Relaxed structures from a DFT study of Ga at the Σ5 (310)[001] symmetric tilt grain boundary in fcc Cu

They can include metastable forms and reference structures, such as a clean host or a free molecule. Learned potentials proposed many of the starting structures, and made any amorphous part.

A periodic cell (Cu159Ga), relaxed in r2SCAN with the first 24 atoms held:
160
Lattice="7.1513 5.6536 0 -7.1513 5.6536 0 0 0 23.2678" pbc="T T T"
Cu 0.894 0.896 0
Cu -4.469 4.713 0
Cu -0.894 4.713 0
Cu 2.682 4.714 0
Cu -2.682 6.549 0
Cu 0.894 6.549 0
Cu 4.47 6.549 0
Cu -0.894 10.367 0
Cu -2.681 3.13 1.147
Cu 0.894 3.131 1.147
Cu -2.682 8.784 1.147
Cu 0.894 8.784 1.147
Cu -0.894 1.404 1.563
Cu -4.469 7.059 1.563
Cu -0.894 7.058 1.563
Cu 2.682 7.058 1.563
Cu -0.894 1.404 21.704
Cu -4.469 7.059 21.704
Cu -0.894 7.058 21.704
Cu 2.682 7.058 21.704
Cu -2.681 3.13 22.12
Cu 0.894 3.131 22.12
Cu -2.682 8.784 22.12
Cu 0.894 8.784 22.12
Cu -6.256 5.357 2.097
Cu -2.681 5.357 2.098
Cu 0.894 5.357 2.097
Cu 4.47 5.357 2.096
Cu -4.468 3.697 2.704
Cu -0.894 3.697 2.704
Cu 2.682 3.697 2.703
Cu -0.893 9.35 2.702
Cu 0.894 1.956 3.288
Cu -2.681 7.61 3.288
Cu 0.895 7.609 3.288
Cu 4.47 7.61 3.288
Cu -4.468 5.934 3.826
Cu -0.893 5.934 3.825
Cu 2.683 5.934 3.824
Cu 6.258 5.933 3.825
Cu -2.68 4.243 4.388
Cu 0.895 4.242 4.386
Cu 4.471 4.242 4.384
Cu 0.896 9.896 4.386
Cu -0.893 2.543 4.968
Cu 2.683 2.545 4.967
Cu -0.89 8.198 4.966
Cu 2.685 8.197 4.969
Cu 0.894 0.844 5.533
Cu -2.68 6.499 5.533
Cu 0.897 6.497 5.532
Cu 4.47 6.496 5.533
Cu -4.466 4.81 6.087
Cu -0.891 4.81 6.087
Cu 2.685 4.81 6.086
Cu -0.891 10.463 6.087
Cu -2.679 8.768 6.648
Cu -2.679 3.108 6.655
Cu 0.895 3.111 6.652
Cu 0.898 8.764 6.652
Cu -0.892 1.411 7.235
Cu -4.468 7.068 7.23
Cu -0.887 7.068 7.229
Cu 2.687 7.064 7.235
Cu -6.257 5.373 7.794
Cu -2.678 5.373 7.791
Cu 0.9 5.374 7.794
Cu 4.474 5.374 7.796
Cu -4.467 3.695 8.336
Cu -0.889 3.696 8.336
Cu 2.685 3.701 8.334
Cu -0.887 9.353 8.335
Cu 0.895 1.96 8.916
Cu -2.676 7.62 8.899
Cu 0.9 7.614 8.916
Cu 4.473 7.607 8.924
Cu -4.478 5.947 9.508
Cu -0.875 5.947 9.508
Cu 2.682 5.953 9.53
Cu 6.266 5.952 9.529
Cu -2.677 4.238 10.053
Cu 0.899 4.25 10.066
Cu 4.475 4.264 10.055
Cu 0.898 9.905 10.068
Cu -0.888 2.525 10.485
Cu 2.68 2.527 10.478
Cu -0.883 8.182 10.48
Cu 2.683 8.18 10.485
Cu 0.874 0.95 11.634
Cu -4.464 4.768 11.632
Cu -0.888 4.765 11.63
Cu 2.69 4.759 11.632
Ga -2.674 6.626 11.632
Cu 0.922 6.602 11.631
Cu 4.471 6.603 11.631
Cu -0.893 10.417 11.632
Cu -0.887 2.525 12.783
Cu 2.686 2.527 12.788
Cu -0.883 8.185 12.79
Cu 2.684 8.18 12.783
Cu -2.676 4.238 13.21
Cu 0.901 4.248 13.196
Cu 4.475 4.265 13.209
Cu 0.899 9.905 13.197
Cu 2.681 5.952 13.735
Cu 6.267 5.951 13.738
Cu -4.478 5.947 13.758
Cu -0.875 5.947 13.755
Cu 0.898 1.96 14.348
Cu 4.475 7.607 14.342
Cu -2.675 7.623 14.368
Cu 0.902 7.615 14.35
Cu -4.465 3.696 14.931
Cu -0.888 3.696 14.93
Cu 2.685 3.699 14.931
Cu -0.887 9.354 14.934
Cu -6.255 5.373 15.472
Cu -2.677 5.374 15.474
Cu 0.902 5.374 15.469
Cu 4.475 5.375 15.47
Cu -0.89 1.411 16.031
Cu -4.467 7.067 16.036
Cu -0.887 7.067 16.036
Cu 2.688 7.064 16.032
Cu -2.677 3.11 16.61
Cu 0.896 3.112 16.613
Cu -2.678 8.769 16.618
Cu 0.9 8.766 16.614
Cu -4.467 4.811 17.18
Cu -0.89 4.811 17.179
Cu 2.684 4.809 17.18
Cu -0.891 10.465 17.182
Cu 0.896 0.844 17.733
Cu -2.678 6.499 17.733
Cu 0.899 6.497 17.732
Cu 4.474 6.497 17.733
Cu -0.892 2.544 18.298
Cu 2.683 2.544 18.3
Cu -0.89 8.198 18.3
Cu 2.685 8.199 18.298
Cu -2.68 4.244 18.879
Cu 0.896 4.243 18.88
Cu 4.472 4.243 18.882
Cu 0.896 9.897 18.881
Cu -4.468 5.934 19.442
Cu -0.892 5.934 19.441
Cu 2.684 5.934 19.441
Cu 6.258 5.934 19.443
Cu 0.895 1.956 19.979
Cu -2.68 7.61 19.978
Cu 0.897 7.611 19.978
Cu 4.471 7.611 19.978
Cu -4.468 3.697 20.565
Cu -0.894 3.697 20.564
Cu 2.682 3.697 20.565
Cu -0.893 9.351 20.565
Cu -6.256 5.358 21.169
Cu -2.68 5.358 21.169
Cu 0.895 5.359 21.169
Cu 4.471 5.358 21.17

A periodic cell (Cu159Ga), relaxed in r2SCAN with the first 24 atoms held:
160
Lattice="7.1513 5.6536 0 -7.1513 5.6536 0 0 0 23.2678" pbc="T T T"
Cu 0.894 0.896 0
Cu -4.469 4.713 0
Cu -0.894 4.713 0
Cu 2.682 4.714 0
Cu -2.682 6.549 0
Cu 0.894 6.549 0
Cu 4.47 6.549 0
Cu -0.894 10.367 0
Cu -2.681 3.13 1.147
Cu 0.894 3.131 1.147
Cu -2.682 8.784 1.147
Cu 0.894 8.784 1.147
Cu -0.894 1.404 1.563
Cu -4.469 7.059 1.563
Cu -0.894 7.058 1.563
Cu 2.682 7.058 1.563
Cu -0.894 1.404 21.704
Cu -4.469 7.059 21.704
Cu -0.894 7.058 21.704
Cu 2.682 7.058 21.704
Cu -2.681 3.13 22.12
Cu 0.894 3.131 22.12
Cu -2.682 8.784 22.12
Cu 0.894 8.784 22.12
Cu -6.257 5.357 2.096
Cu -2.68 5.357 2.098
Cu 0.893 5.357 2.098
Cu 4.469 5.357 2.096
Cu -4.468 3.696 2.703
Cu -0.893 3.696 2.704
Cu 2.682 3.696 2.703
Cu -0.893 9.35 2.701
Cu 0.894 1.955 3.288
Cu -2.681 7.609 3.288
Cu 0.894 7.609 3.288
Cu 4.47 7.609 3.288
Cu -4.468 5.933 3.824
Cu -0.893 5.933 3.828
Cu 2.683 5.932 3.824
Cu 6.259 5.932 3.823
Cu -2.679 4.24 4.387
Cu 0.894 4.24 4.387
Cu 4.471 4.242 4.383
Cu 0.896 9.895 4.383
Cu -0.892 2.54 4.969
Cu 2.684 2.542 4.966
Cu -0.891 8.198 4.965
Cu 2.685 8.195 4.966
Cu 0.895 0.84 5.53
Cu -2.68 6.495 5.533
Cu 0.896 6.495 5.532
Cu 4.472 6.494 5.53
Cu -4.465 4.806 6.084
Cu -0.89 4.802 6.088
Cu 2.684 4.806 6.083
Cu -0.89 10.463 6.086
Cu -2.679 8.764 6.649
Cu 0.898 8.765 6.648
Cu -2.68 3.104 6.654
Cu 0.899 3.104 6.655
Cu -0.889 1.408 7.235
Cu -4.466 7.061 7.231
Cu -0.89 7.059 7.221
Cu 2.686 7.062 7.23
Cu -6.249 5.375 7.792
Cu -2.681 5.364 7.793
Cu 0.901 5.365 7.793
Cu 4.469 5.376 7.793
Cu -4.467 3.695 8.335
Cu -0.889 3.685 8.337
Cu 2.688 3.695 8.335
Cu -0.889 9.358 8.331
Cu 0.904 1.955 8.925
Cu -2.683 7.608 8.909
Cu 0.904 7.609 8.907
Cu 4.468 7.609 8.925
Cu -0.89 5.925 9.51
Cu -4.455 5.953 9.53
Cu 2.676 5.953 9.531
Cu 6.262 5.962 9.525
Cu -2.681 4.245 10.066
Cu 0.901 4.245 10.066
Cu 4.464 4.275 10.056
Cu 0.909 9.931 10.056
Cu -0.89 2.524 10.487
Cu 2.69 2.526 10.489
Ga -0.886 8.163 10.508
Cu 2.681 8.18 10.488
Cu 0.906 0.952 11.634
Cu -4.466 4.763 11.636
Cu -0.89 4.752 11.635
Cu 2.688 4.76 11.636
Cu 4.464 6.603 11.632
Cu -0.889 10.433 11.639
Cu -2.697 6.581 11.686
Cu 0.918 6.578 11.683
Cu -0.89 2.52 12.785
Cu 2.689 2.532 12.788
Cu -0.89 8.193 12.814
Cu 2.688 8.187 12.788
Cu -2.676 4.252 13.203
Cu 0.898 4.251 13.202
Cu 4.472 4.264 13.213
Cu 0.903 9.919 13.214
Cu -4.459 5.957 13.739
Cu -0.89 5.95 13.745
Cu 2.681 5.957 13.738
Cu 6.261 5.953 13.747
Cu 0.9 1.961 14.344
Cu 4.474 7.615 14.346
Cu -2.681 7.618 14.357
Cu 0.904 7.618 14.355
Cu -4.464 3.703 14.934
Cu -0.889 3.698 14.93
Cu 2.684 3.703 14.933
Cu -0.891 9.361 14.943
Cu -6.249 5.381 15.472
Cu -2.677 5.377 15.47
Cu 0.897 5.377 15.469
Cu 4.47 5.38 15.472
Cu -0.889 1.414 16.033
Cu -4.467 7.069 16.035
Cu -0.89 7.071 16.033
Cu 2.687 7.068 16.035
Cu -2.677 3.113 16.612
Cu 0.897 3.113 16.612
Cu -2.68 8.769 16.616
Cu 0.899 8.77 16.616
Cu -4.466 4.814 17.182
Cu -0.891 4.813 17.178
Cu 2.683 4.813 17.181
Cu -0.891 10.469 17.183
Cu 0.897 0.846 17.735
Cu -2.679 6.5 17.732
Cu 0.897 6.5 17.731
Cu 4.473 6.499 17.734
Cu -0.892 2.546 18.298
Cu 2.683 2.546 18.3
Cu -0.892 8.2 18.3
Cu 2.684 8.199 18.299
Cu -2.679 4.245 18.88
Cu 0.894 4.244 18.879
Cu 4.471 4.245 18.881
Cu 0.896 9.899 18.881
Cu -4.467 5.936 19.443
Cu -0.893 5.935 19.441
Cu 2.682 5.935 19.442
Cu 6.259 5.936 19.444
Cu 0.895 1.958 19.979
Cu -2.68 7.611 19.978
Cu 0.895 7.611 19.978
Cu 4.471 7.612 19.978
Cu -4.469 3.698 20.565
Cu -0.894 3.697 20.564
Cu 2.681 3.698 20.565
Cu -0.893 9.352 20.566
Cu -6.255 5.358 21.17
Cu -2.68 5.358 21.169
Cu 0.894 5.359 21.169
Cu 4.471 5.358 21.17

A periodic cell (Cu159Ga), relaxed in r2SCAN with the first 24 atoms held:
160
Lattice="7.1513 5.6536 0 -7.1513 5.6536 0 0 0 23.2678" pbc="T T T"
Cu 0.894 0.896 0
Cu -4.469 4.713 0
Cu -0.894 4.713 0
Cu 2.682 4.714 0
Cu -2.682 6.549 0
Cu 0.894 6.549 0
Cu 4.47 6.549 0
Cu -0.894 10.367 0
Cu -2.681 3.13 1.147
Cu 0.894 3.131 1.147
Cu -2.682 8.784 1.147
Cu 0.894 8.784 1.147
Cu -0.894 1.404 1.563
Cu -4.469 7.059 1.563
Cu -0.894 7.058 1.563
Cu 2.682 7.058 1.563
Cu -0.894 1.404 21.704
Cu -4.469 7.059 21.704
Cu -0.894 7.058 21.704
Cu 2.682 7.058 21.704
Cu -2.681 3.13 22.12
Cu 0.894 3.131 22.12
Cu -2.682 8.784 22.12
Cu 0.894 8.784 22.12
Cu -6.257 5.357 2.096
Cu -2.681 5.357 2.097
Cu 0.894 5.357 2.098
Cu 4.47 5.357 2.097
Cu -4.469 3.697 2.702
Cu -0.893 3.697 2.702
Cu 2.683 3.697 2.703
Cu -0.893 9.351 2.703
Cu 0.894 1.956 3.287
Cu -2.68 7.61 3.288
Cu 0.894 7.61 3.288
Cu 4.47 7.61 3.287
Cu -4.467 5.934 3.823
Cu -0.893 5.934 3.826
Cu 2.682 5.934 3.825
Cu 6.259 5.934 3.823
Cu -2.68 4.242 4.386
Cu 0.894 4.242 4.387
Cu 4.472 4.243 4.386
Cu 0.896 9.897 4.386
Cu -0.892 2.545 4.966
Cu 2.685 2.544 4.967
Cu -0.891 8.198 4.969
Cu 2.684 8.198 4.966
Cu 0.897 0.845 5.528
Cu -2.679 6.496 5.534
Cu 0.894 6.496 5.533
Cu 4.471 6.499 5.529
Cu -4.465 4.811 6.084
Cu -0.891 4.808 6.088
Cu 2.684 4.81 6.085
Cu -0.89 10.467 6.085
Cu -2.681 3.111 6.653
Cu 0.898 3.111 6.654
Cu -2.679 8.764 6.651
Cu 0.897 8.765 6.651
Cu -0.89 1.417 7.227
Cu -4.465 7.065 7.231
Cu -0.891 7.062 7.233
Cu 2.685 7.066 7.229
Cu -6.25 5.378 7.788
Cu -2.679 5.371 7.798
Cu 0.899 5.372 7.798
Cu 4.469 5.378 7.788
Cu -4.467 3.699 8.334
Cu -0.889 3.697 8.336
Cu 2.687 3.698 8.334
Cu -0.889 9.346 8.325
Cu 0.901 1.962 8.92
Cu -2.679 7.608 8.916
Cu 0.899 7.608 8.913
Cu 4.471 7.616 8.92
Cu -0.89 5.946 9.524
Cu -4.465 5.954 9.526
Cu 2.685 5.954 9.525
Cu 6.262 5.962 9.496
Cu 4.469 4.251 10.048
Cu 0.904 9.905 10.047
Cu -2.68 4.252 10.065
Cu 0.901 4.252 10.065
Cu -0.889 2.534 10.484
Cu 2.692 2.529 10.484
Cu -0.888 8.166 10.48
Cu 2.679 8.182 10.483
Cu 0.934 0.983 11.636
Cu -4.465 4.765 11.632
Cu -0.889 4.769 11.632
Cu 2.687 4.766 11.631
Cu -2.683 6.599 11.63
Cu 0.902 6.6 11.629
Cu 4.439 6.633 11.632
Ga -0.887 10.461 11.632
Cu -0.887 2.536 12.785
Cu 2.696 2.531 12.784
Cu -0.89 8.165 12.787
Cu 2.683 8.182 12.783
Cu -2.679 4.251 13.199
Cu 0.903 4.252 13.198
Cu 4.47 4.253 13.217
Cu 0.906 9.904 13.217
Cu -0.89 5.944 13.742
Cu -4.464 5.953 13.74
Cu 2.687 5.952 13.74
Cu 6.263 5.963 13.767
Cu 0.905 1.963 14.346
Cu 0.901 7.608 14.349
Cu 4.473 7.615 14.345
Cu -2.677 7.609 14.352
Cu -4.466 3.698 14.932
Cu -0.888 3.697 14.931
Cu 2.688 3.699 14.932
Cu -0.89 9.347 14.942
Cu -6.249 5.378 15.477
Cu -2.678 5.371 15.468
Cu 0.901 5.372 15.467
Cu 4.472 5.379 15.477
Cu -0.889 1.416 16.038
Cu -4.464 7.065 16.037
Cu -0.889 7.062 16.032
Cu 2.686 7.065 16.034
Cu -2.679 3.11 16.613
Cu 0.901 3.111 16.613
Cu -2.679 8.766 16.615
Cu 0.898 8.766 16.614
Cu -4.466 4.81 17.182
Cu -0.89 4.809 17.179
Cu 2.684 4.811 17.183
Cu -0.891 10.467 17.182
Cu 0.898 0.845 17.737
Cu -2.677 6.497 17.731
Cu 0.897 6.497 17.731
Cu 4.473 6.498 17.736
Cu -0.891 2.544 18.3
Cu 2.684 2.544 18.301
Cu -0.892 8.199 18.298
Cu 2.684 8.197 18.299
Cu -2.678 4.243 18.879
Cu 0.895 4.243 18.88
Cu 4.471 4.243 18.881
Cu 0.896 9.896 18.881
Cu -4.466 5.934 19.443
Cu -0.892 5.934 19.441
Cu 2.682 5.934 19.443
Cu 6.259 5.934 19.444
Cu 0.896 1.957 19.979
Cu -2.68 7.611 19.978
Cu 0.895 7.61 19.978
Cu 4.471 7.611 19.979
Cu -4.469 3.697 20.564
Cu -0.894 3.697 20.564
Cu 2.682 3.697 20.565
Cu -0.893 9.35 20.565
Cu -6.255 5.358 21.17
Cu -2.68 5.358 21.169
Cu 0.894 5.358 21.169
Cu 4.47 5.358 21.169

A periodic cell (Cu159Ga), relaxed in r2SCAN with the first 24 atoms held:
160
Lattice="7.1513 5.6536 0 -7.1513 5.6536 0 0 0 23.2678" pbc="T T T"
Cu 0.894 0.896 0
Cu -4.469 4.713 0
Cu -0.894 4.713 0
Cu 2.682 4.714 0
Cu -2.682 6.549 0
Cu 0.894 6.549 0
Cu 4.47 6.549 0
Cu -0.894 10.367 0
Cu -2.681 3.13 1.147
Cu 0.894 3.131 1.147
Cu -2.682 8.784 1.147
Cu 0.894 8.784 1.147
Cu -0.894 1.404 1.563
Cu -4.469 7.059 1.563
Cu -0.894 7.058 1.563
Cu 2.682 7.058 1.563
Cu -0.894 1.404 21.704
Cu -4.469 7.059 21.704
Cu -0.894 7.058 21.704
Cu 2.682 7.058 21.704
Cu -2.681 3.13 22.12
Cu 0.894 3.131 22.12
Cu -2.682 8.784 22.12
Cu 0.894 8.784 22.12
Cu -6.256 5.357 2.097
Cu -2.682 5.357 2.098
Cu 0.894 5.357 2.098
Cu 4.47 5.356 2.096
Cu -4.468 3.696 2.703
Cu -0.893 3.695 2.704
Cu 2.683 3.696 2.704
Cu -0.893 9.349 2.703
Cu 0.895 1.955 3.287
Cu -2.681 7.609 3.289
Cu 0.894 7.608 3.287
Cu 4.47 7.609 3.286
Cu -4.468 5.932 3.826
Cu -0.894 5.932 3.826
Cu 2.683 5.933 3.824
Cu 6.26 5.932 3.823
Cu -2.681 4.24 4.386
Cu 0.895 4.24 4.386
Cu 4.471 4.241 4.386
Cu 0.896 9.894 4.385
Cu -0.89 2.542 4.968
Cu 2.684 2.541 4.968
Cu -0.892 8.195 4.967
Cu 2.683 8.196 4.966
Cu 0.897 0.84 5.53
Cu -2.68 6.493 5.535
Cu 0.895 6.495 5.531
Cu 4.471 6.496 5.527
Cu -4.466 4.806 6.088
Cu -0.89 4.806 6.088
Cu 2.684 4.808 6.086
Cu -0.89 10.462 6.085
Cu -2.679 8.758 6.649
Cu -2.678 3.107 6.651
Cu 0.897 3.106 6.652
Cu 0.896 8.761 6.651
Cu -0.89 1.409 7.231
Cu -4.467 7.059 7.235
Cu -0.89 7.061 7.234
Cu 2.685 7.065 7.23
Cu -6.254 5.37 7.793
Cu -2.677 5.366 7.798
Cu 0.897 5.37 7.795
Cu 4.472 5.379 7.787
Cu -4.466 3.695 8.337
Cu -0.889 3.694 8.338
Cu 2.677 3.691 8.333
Cu -0.881 9.346 8.331
Cu 0.894 1.958 8.919
Cu -2.678 7.593 8.924
Cu 0.9 7.612 8.917
Cu 4.473 7.621 8.917
Cu -4.472 5.946 9.524
Cu -0.884 5.946 9.525
Cu 2.668 5.963 9.525
Cu 6.276 5.963 9.524
Cu 0.89 4.248 10.068
Ga 4.474 4.248 10.097
Cu -2.679 4.256 10.07
Cu 0.905 9.903 10.064
Cu -0.895 2.528 10.492
Cu 2.67 2.509 10.495
Cu -0.872 8.164 10.493
Cu 2.689 8.182 10.49
Cu 0.898 0.958 11.644
Cu -4.471 4.77 11.635
Cu -0.887 4.77 11.636
Cu 2.673 4.775 11.644
Cu 0.899 6.607 11.632
Cu -0.874 10.433 11.645
Cu -2.68 6.593 11.656
Cu 4.473 6.635 11.711
Cu -0.879 2.536 12.789
Cu 2.68 2.533 12.794
Cu -0.878 8.184 12.793
Cu 2.679 8.188 12.787
Cu -2.678 4.255 13.197
Cu 0.898 4.259 13.209
Cu 4.476 4.26 13.213
Cu 0.901 9.912 13.21
Cu -4.464 5.957 13.739
Cu -0.89 5.956 13.74
Cu 2.683 5.96 13.747
Cu 6.266 5.962 13.749
Cu -2.676 7.619 14.344
Cu 4.475 7.62 14.342
Cu 0.899 1.966 14.355
Cu 0.9 7.619 14.355
Cu -4.464 3.704 14.932
Cu -0.891 3.704 14.932
Cu 2.686 3.707 14.934
Cu -0.89 9.36 14.933
Cu -6.251 5.381 15.471
Cu -2.677 5.38 15.466
Cu 0.897 5.381 15.471
Cu 4.474 5.383 15.471
Cu -0.891 1.419 16.036
Cu -4.464 7.072 16.032
Cu -0.891 7.071 16.032
Cu 2.687 7.071 16.035
Cu -2.678 3.116 16.612
Cu 0.898 3.117 16.613
Cu -2.678 8.771 16.613
Cu 0.897 8.77 16.613
Cu -4.466 4.816 17.179
Cu -0.893 4.815 17.179
Cu 2.684 4.816 17.18
Cu -0.891 10.47 17.18
Cu 0.897 0.849 17.732
Cu -2.679 6.502 17.731
Cu 0.896 6.502 17.732
Cu 4.473 6.501 17.734
Cu -0.892 2.548 18.3
Cu 2.683 2.548 18.299
Cu -0.892 8.201 18.299
Cu 2.684 8.201 18.299
Cu -2.68 4.246 18.879
Cu 0.895 4.246 18.88
Cu 4.471 4.246 18.88
Cu 0.896 9.9 18.88
Cu -4.468 5.937 19.441
Cu -0.893 5.936 19.442
Cu 2.683 5.936 19.443
Cu 6.26 5.936 19.443
Cu 0.896 1.958 19.978
Cu -2.681 7.612 19.978
Cu 0.895 7.612 19.978
Cu 4.471 7.613 19.978
Cu -4.469 3.699 20.564
Cu -0.894 3.698 20.565
Cu 2.682 3.699 20.565
Cu -0.894 9.352 20.565
Cu -6.256 5.358 21.169
Cu -2.681 5.359 21.169
Cu 0.895 5.359 21.169
Cu 4.471 5.359 21.17

A periodic cell (Cu159Ga), relaxed in r2SCAN with the first 24 atoms held:
160
Lattice="7.1513 5.6536 0 -7.1513 5.6536 0 0 0 23.2678" pbc="T T T"
Cu 0.894 0.896 0
Cu -4.469 4.713 0
Cu -0.894 4.713 0
Cu 2.682 4.714 0
Cu -2.682 6.549 0
Cu 0.894 6.549 0
Cu 4.47 6.549 0
Cu -0.894 10.367 0
Cu -2.681 3.13 1.147
Cu 0.894 3.131 1.147
Cu -2.682 8.784 1.147
Cu 0.894 8.784 1.147
Cu -0.894 1.404 1.563
Cu -4.469 7.059 1.563
Cu -0.894 7.058 1.563
Cu 2.682 7.058 1.563
Cu -0.894 1.404 21.704
Cu -4.469 7.059 21.704
Cu -0.894 7.058 21.704
Cu 2.682 7.058 21.704
Cu -2.681 3.13 22.12
Cu 0.894 3.131 22.12
Cu -2.682 8.784 22.12
Cu 0.894 8.784 22.12
Cu -6.257 5.356 2.097
Cu -2.681 5.356 2.098
Cu 0.894 5.356 2.098
Cu 4.47 5.357 2.096
Cu -4.468 3.695 2.703
Cu -0.893 3.695 2.705
Cu 2.682 3.695 2.702
Cu -0.893 9.349 2.701
Cu 0.893 1.953 3.288
Cu -2.682 7.609 3.287
Cu 0.895 7.608 3.287
Cu 4.471 7.607 3.288
Cu -4.468 5.931 3.825
Cu -0.893 5.932 3.824
Cu 2.684 5.931 3.824
Cu 6.258 5.93 3.825
Cu -2.68 4.238 4.387
Cu 0.895 4.238 4.386
Cu 4.471 4.24 4.382
Cu 0.895 9.893 4.383
Cu -0.891 2.536 4.97
Cu 2.682 2.54 4.965
Cu -0.891 8.197 4.965
Cu 2.687 8.193 4.966
Cu 0.897 0.838 5.534
Cu -2.68 6.493 5.53
Cu 0.897 6.493 5.53
Cu 4.471 6.491 5.534
Cu -4.466 4.802 6.084
Cu -0.891 4.8 6.082
Cu 2.685 4.804 6.084
Cu -0.89 10.461 6.087
Cu -2.681 8.764 6.648
Cu 0.899 8.763 6.648
Cu -2.68 3.1 6.656
Cu 0.897 3.102 6.656
Cu -0.89 1.402 7.239
Cu -4.464 7.06 7.231
Cu -0.89 7.066 7.219
Cu 2.683 7.06 7.231
Cu -6.247 5.368 7.798
Cu -2.689 5.363 7.79
Cu 0.908 5.364 7.791
Cu 4.467 5.369 7.797
Cu -4.465 3.691 8.341
Cu -0.89 3.674 8.336
Cu 2.685 3.692 8.341
Cu -0.889 9.362 8.336
Cu 0.905 1.947 8.927
Cu -2.684 7.627 8.909
Cu 0.902 7.628 8.909
Cu 4.465 7.601 8.928
Cu -4.463 5.949 9.531
Cu 2.682 5.949 9.53
Cu 6.261 5.946 9.524
Ga -0.889 5.954 9.55
Cu -2.687 4.224 10.077
Cu 0.907 4.223 10.075
Cu 4.469 4.259 10.07
Cu 0.902 9.914 10.072
Cu -0.891 2.503 10.495
Cu 2.7 2.519 10.494
Cu -0.891 8.199 10.496
Cu 2.67 8.173 10.495
Cu 0.906 0.949 11.638
Cu -4.461 4.767 11.638
Cu -0.889 4.755 11.65
Cu 2.683 4.766 11.638
Cu 4.462 6.604 11.636
Cu -0.892 10.432 11.635
Cu -2.691 6.613 11.725
Cu 0.912 6.614 11.732
Cu -0.889 2.525 12.79
Cu 2.68 2.536 12.791
Cu -0.89 8.201 12.796
Cu 2.697 8.194 12.791
Cu -2.676 4.259 13.21
Cu 0.899 4.257 13.21
Cu 4.474 4.26 13.203
Cu 0.899 9.914 13.202
Cu -4.467 5.958 13.741
Cu -0.891 5.963 13.747
Cu 2.687 5.959 13.74
Cu 6.262 5.954 13.744
Cu -2.679 7.621 14.347
Cu 0.902 7.622 14.345
Cu 0.897 1.964 14.35
Cu 4.476 7.619 14.351
Cu -4.466 3.707 14.935
Cu -0.89 3.705 14.932
Cu 2.685 3.706 14.935
Cu -0.889 9.36 14.938
Cu -6.252 5.38 15.469
Cu -2.678 5.383 15.471
Cu 0.898 5.383 15.471
Cu 4.473 5.38 15.469
Cu -0.89 1.417 16.034
Cu -4.467 7.072 16.033
Cu -0.89 7.073 16.033
Cu 2.686 7.072 16.033
Cu -2.679 3.118 16.613
Cu 0.897 3.118 16.613
Cu -2.679 8.769 16.613
Cu 0.898 8.77 16.613
Cu -4.468 4.816 17.181
Cu -0.892 4.816 17.18
Cu 2.684 4.816 17.181
Cu -0.891 10.469 17.181
Cu 0.896 0.848 17.732
Cu -2.679 6.502 17.733
Cu 0.897 6.502 17.733
Cu 4.473 6.502 17.732
Cu -0.893 2.548 18.299
Cu 2.683 2.547 18.299
Cu -0.892 8.201 18.3
Cu 2.684 8.201 18.299
Cu -2.68 4.246 18.88
Cu 0.895 4.246 18.88
Cu 4.472 4.246 18.879
Cu 0.896 9.9 18.88
Cu -4.469 5.937 19.443
Cu -0.893 5.936 19.443
Cu 2.683 5.937 19.442
Cu 6.259 5.937 19.442
Cu 0.894 1.958 19.979
Cu -2.68 7.613 19.978
Cu 0.896 7.612 19.978
Cu 4.471 7.612 19.978
Cu -4.47 3.698 20.565
Cu -0.894 3.698 20.565
Cu 2.682 3.699 20.564
Cu -0.894 9.352 20.565
Cu -6.256 5.359 21.169
Cu -2.681 5.359 21.169
Cu 0.895 5.359 21.169
Cu 4.471 5.358 21.169
